Relaxed point defects in Sb2PdSc2 (R3m)

Each is one defect in a periodic cell, named by the atoms that it adds and removes. Nearby atoms may have rearranged, and its site needn't be the most stable one. Unless it was free, the lattice is the bulk crystal's, which may come from another functional.

One interstitial H atom (HPd8Sb16Sc16), relaxed in r2SCAN+rVV10 with the lattice free:
41
Lattice="-4.3282 7.582 -0.0026 13.0585 -7.5393 0.0051 21.76 -12.5632 -13.8465" pbc="T T T"
H 30.064 -14.818 -13.331
Sc 28.491 -13.91 -12.398
Sc 30.484 -17.587 -12.244
Sc 21.759 -10.023 -12.152
Sc 19.614 -6.258 -12.249
Pd 26.164 -12.566 -11.166
Pd 21.799 -12.557 -11.135
Pd 19.599 -8.776 -11.116
Pd 23.973 -8.791 -11.135
Sb 26.132 -15.073 -10.234
Sb 23.983 -11.307 -10.231
Sb 17.414 -7.514 -10.243
Sb 15.26 -3.746 -10.239
Sc 21.781 -12.573 -8.413
Sc 19.611 -8.783 -8.412
Sc 13.095 -5.021 -8.427
Sc 10.92 -1.228 -8.418
Pd 19.598 -11.315 -7.494
Pd 17.427 -7.522 -7.5
Pd 10.909 -3.759 -7.5
Pd 8.739 0.033 -7.499
Sb 17.413 -10.052 -6.48
Sb 15.244 -6.262 -6.479
Sb 8.721 -2.496 -6.484
Sb 6.553 1.294 -6.485
Sc 19.597 -11.306 -4.711
Sc 17.412 -7.514 -4.701
Sc 10.889 -3.747 -4.715
Sc 8.731 0.03 -4.716
Sb 8.72 -5.004 -3.194
Sb 13.078 -5.011 -3.215
Sb 6.545 -1.239 -3.193
Sb 10.893 -1.241 -3.194
Sc 2.236 1.249 -1.641
Sc 6.557 1.297 -1.595
Sc 0.027 5.064 -1.597
Sc 8.629 -2.443 -1.365
Sb 4.405 -0.004 -0.019
Sb 0.063 0.184 -0.031
Sb 2.071 3.662 -0.031
Sb -2.136 3.773 -0.011
